Relaxed structures: P42/nmc HgI2(001) on P-1 Ca2V2O7(101)

5 cells of HgI2(001) on 2 of Ca2V2O7(101), with [2-10] along [1-1-1]; the film is strained by +4.7% and −1.7% in the plane and −1.6% along its normal. The learned potential PET-MAD placed the film on the substrate, for up to three pairs of terminations. DFT then relaxed up to 6 Å on each side of the interface, with the rest of the substrate held and the rest of the film rigid, and the same atoms of each slab alone.

The interface (32 Ca, 20 Hg, 40 I, 112 O and 32 V atoms), relaxed in r2SCAN+rVV10:
236
Lattice="6.5908 7.2178 0 -7.2397 7.2178 0 0 0 61.44" pbc="T T F"
O -3.511 8.334 6.738
O 3.404 8.334 6.738
Ca -1.065 1.218 7.503
Ca -1.39 8.436 7.503
O 1.129 1.813 7.76
O 0.804 9.031 7.76
V -4.679 8.076 7.91
V 2.236 8.076 7.91
O -4.997 6.483 8.161
O 1.918 6.483 8.161
O -1.38 2.959 8.934
O -1.367 6.729 8.864
O 5.548 6.729 8.864
O -1.705 10.177 8.934
O -3.862 8.453 9.525
O 3.053 8.453 9.525
Ca 0.791 3.172 9.744
Ca 0.467 10.39 9.744
O -3.856 3.957 9.787
O 3.06 3.957 9.787
V -2.713 2.744 9.967
V -3.037 9.962 9.967
V -0.676 6.676 10.38
V -1.001 13.894 10.38
O 0.404 5.375 10.52
Ca -4.193 6.163 10.467
Ca 2.722 6.163 10.467
O 0.08 12.592 10.52
O 0.493 0.954 10.756
O 0.169 8.172 10.756
O -1.986 6.436 11.483
O 4.929 6.436 11.483
O -2.152 2.652 11.551
O -2.477 9.869 11.551
O 0.947 3.08 12.048
O 0.623 10.298 12.048
O -4.643 7.587 12.255
O 2.272 7.588 12.255
O -3.958 4.828 12.565
O 2.957 4.828 12.565
V -5.965 8.556 12.604
V 0.95 8.557 12.604
Ca -1.61 4.503 12.836
Ca -1.935 11.72 12.836
Ca -2.575 8.106 13.174
Ca 4.341 8.106 13.174
O 0.077 0.565 13.443
V 1.782 4.042 13.411
O -0.247 7.783 13.443
V 1.457 11.259 13.411
O 0.448 5.014 13.736
O 0.124 12.232 13.736
O -5.126 9.512 13.961
O 1.79 9.512 13.961
O -1.739 2.798 14.491
O -2.063 10.016 14.491
O -2.222 6.179 14.577
O 4.694 6.179 14.577
O -4.347 4.405 15.239
O 2.569 4.405 15.239
Ca -0.027 6.465 15.459
O -4.628 7.167 15.512
O 2.287 7.167 15.512
Ca -0.351 13.683 15.459
V -3.533 5.882 15.669
V 3.383 5.882 15.669
V -1.134 2.761 16.083
V -1.458 9.979 16.083
O -0.038 1.477 16.241
O -0.362 8.695 16.241
Ca -4.964 9.396 16.293
Ca 1.951 9.396 16.293
O -0.32 4.239 16.514
O -0.644 11.457 16.514
O -2.445 2.465 17.175
O -2.769 9.683 17.175
O -2.927 5.846 17.262
O 3.988 5.846 17.262
O 0.135 6.349 17.792
O -0.189 13.567 17.792
O 1.801 3.63 18.016
O 1.476 10.848 18.016
V 0.467 4.602 18.342
O -4.744 8.078 18.31
O 2.172 8.078 18.31
V 0.143 11.82 18.342
Ca -2.416 7.755 18.579
Ca 4.499 7.755 18.579
Ca -3.056 4.141 18.916
Ca -3.38 11.359 18.916
O -0.728 3.818 19.185
V -5.939 7.294 19.153
V 0.976 7.294 19.153
O -1.053 11.036 19.185
O -0.033 1.048 19.479
O -0.357 8.266 19.479
O 1.308 5.546 19.703
O 0.984 12.764 19.703
O -2.545 6.051 20.233
O 4.371 6.051 20.233
O -3.027 9.431 20.32
O 3.888 9.431 20.32
O -5.152 7.657 20.981
O 1.763 7.657 20.981
Ca -0.508 2.5 21.202
Ca -0.832 9.718 21.202
O 1.806 3.201 21.254
O 1.481 10.419 21.254
V -4.338 9.135 21.412
V 2.577 9.135 21.412
V -1.939 6.014 21.826
V 4.976 6.014 21.826
O -0.844 4.729 21.983
Ca -5.445 5.431 22.036
Ca 1.47 5.431 22.036
O -1.168 11.947 21.983
O -1.125 7.491 22.256
O 5.79 7.491 22.256
O -3.25 5.717 22.918
O 3.665 5.717 22.918
O -3.733 9.098 23.004
O 3.182 9.098 23.004
O -0.346 2.384 23.534
O -0.671 9.602 23.534
O -5.92 6.882 23.758
O 0.995 6.882 23.758
V -0.014 0.637 24.084
O 1.691 4.113 24.052
V -0.338 7.854 24.084
O 1.366 11.331 24.052
Ca -2.897 3.79 24.321
Ca -3.222 11.008 24.321
Ca -3.861 7.344 24.642
Ca 3.058 7.342 24.628
V 0.489 3.347 24.891
O -1.515 7.074 24.935
O 5.397 7.061 24.923
V 0.168 10.556 24.89
O -0.832 4.326 25.21
O -1.162 11.525 25.213
O 0.806 1.595 25.445
O 0.49 8.813 25.45
O 3.578 9.21 25.926
O -3.459 5.422 26.015
O 3.438 5.444 26.038
O -3.354 9.222 25.962
O 1.267 3.714 26.72
O 0.941 10.934 26.728
Ca -1.268 5.74 27.013
O -5.816 6.526 26.952
O 1.053 6.511 27.018
Ca -1.574 12.981 26.955
V -4.773 5.191 27.119
V 2.122 5.192 27.141
V 4.145 9.146 27.511
V -2.759 9.168 27.538
Ca 1.019 1.48 27.73
O -1.621 7.946 27.724
O 5.29 7.93 27.71
Ca 0.661 8.717 27.749
O -1.581 3.44 27.866
O -1.895 10.685 27.91
O -4.105 5.098 28.643
O -4.059 8.999 28.62
O 2.817 8.991 28.566
O 2.773 5.071 28.671
O -0.699 12.676 29.233
O -0.507 5.37 29.349
V -0.81 3.761 29.504
V -1.114 11.115 29.508
O 0.619 2.799 29.632
O 0.252 10.093 29.735
Ca 2.743 3.441 30.15
Ca 2.448 10.669 30.11
O -1.967 3.397 30.653
O -2.301 10.998 30.705
I -1.43 13.558 32.627
I 1.653 7.734 32.775
I -2.423 9.049 32.822
I 0.653 3.446 32.974
I -3.99 5.003 33.038
Hg -1.708 11.411 34.372
Hg 0.034 1.067 34.458
Hg 2.434 9.873 34.525
Hg 1.308 5.67 34.664
Hg -2.882 7.278 34.828
I 4.474 9.04 36.224
I 0.155 10.409 36.218
I 3.401 4.757 36.257
I -0.937 6.041 36.373
I -5.239 7.597 36.358
I 0.552 3.278 38.967
I -3.662 4.721 38.967
I 1.741 7.608 38.967
I -2.473 9.052 38.967
I -1.285 13.383 38.967
Hg -1.55 3.994 40.714
Hg 3.852 6.882 40.714
Hg -0.362 8.325 40.714
Hg -4.576 9.769 40.714
Hg 0.826 12.656 40.714
I 3.247 4.723 42.439
I -0.967 6.167 42.439
I -5.181 7.61 42.439
I 4.435 9.054 42.439
I 0.221 10.497 42.439
I 0.547 3.275 45.155
I -3.667 4.719 45.155
I 1.735 7.606 45.155
I -2.479 9.049 45.155
I -1.29 13.38 45.155
Hg -0.052 1.112 46.879
Hg 1.136 5.442 46.879
Hg -3.078 6.886 46.879
Hg 2.325 9.773 46.879
Hg -1.889 11.217 46.879
I 3.25 4.721 48.627
I -0.964 6.164 48.627
I -5.178 7.608 48.627
I 4.438 9.052 48.627
I 0.224 10.495 48.627
I 0.552 3.29 51.252
I -3.662 4.734 51.252
I 1.74 7.621 51.252
I -2.474 9.064 51.252
I -1.286 13.395 51.252
Hg -1.56 3.988 52.999
Hg 3.843 6.875 52.999
Hg -0.371 8.319 52.999
Hg -4.585 9.762 52.999
Hg 0.817 12.649 52.999
I 3.243 4.716 54.723
I -0.971 6.16 54.723
I -5.185 7.604 54.723
I 4.431 9.047 54.723
I 0.217 10.491 54.723

The strained slab of P42/nmc HgI2(001) alone (20 Hg and 40 I atoms), relaxed in r2SCAN+rVV10:
60
Lattice="6.5908 7.2178 0 -7.2397 7.2178 0 0 0 35.84" pbc="T T F"
I 0.538 3.289 6.993
I -3.676 4.729 6.992
I 1.727 7.619 6.992
I -2.487 9.059 6.992
I -1.3 13.393 6.993
Hg -0.047 1.112 8.715
Hg 1.143 5.443 8.717
Hg -3.072 6.882 8.715
Hg 2.331 9.771 8.718
Hg -1.882 11.215 8.716
I 3.26 4.752 10.46
I -0.957 6.198 10.459
I -5.17 7.64 10.457
I 4.446 9.082 10.46
I 0.232 10.528 10.463
I 0.556 3.294 13.092
I -3.658 4.737 13.092
I 1.745 7.625 13.092
I -2.469 9.068 13.092
I -1.281 13.399 13.092
Hg -1.546 4.011 14.839
Hg 3.856 6.898 14.839
Hg -0.358 8.341 14.839
Hg -4.572 9.785 14.839
Hg 0.831 12.672 14.839
I 3.251 4.739 16.563
I -0.963 6.183 16.563
I -5.177 7.626 16.563
I 4.439 9.07 16.563
I 0.225 10.514 16.563
I 0.551 3.291 19.28
I -3.663 4.735 19.28
I 1.739 7.622 19.28
I -2.474 9.066 19.28
I -1.286 13.396 19.28
Hg -0.048 1.128 21.003
Hg 1.14 5.459 21.003
Hg -3.074 6.902 21.003
Hg 2.329 9.789 21.003
Hg -1.885 11.233 21.003
I 3.254 4.737 22.752
I -0.96 6.181 22.752
I -5.174 7.624 22.752
I 4.442 9.068 22.752
I 0.228 10.511 22.752
I 0.556 3.306 25.377
I -3.658 4.75 25.377
I 1.744 7.637 25.377
I -2.47 9.081 25.377
I -1.281 13.411 25.377
Hg -1.555 4.004 27.124
Hg 3.847 6.891 27.124
Hg -0.367 8.335 27.124
Hg -4.581 9.779 27.124
Hg 0.821 12.666 27.124
I 3.247 4.733 28.848
I -0.967 6.176 28.848
I -5.181 7.62 28.848
I 4.436 9.063 28.848
I 0.221 10.507 28.848
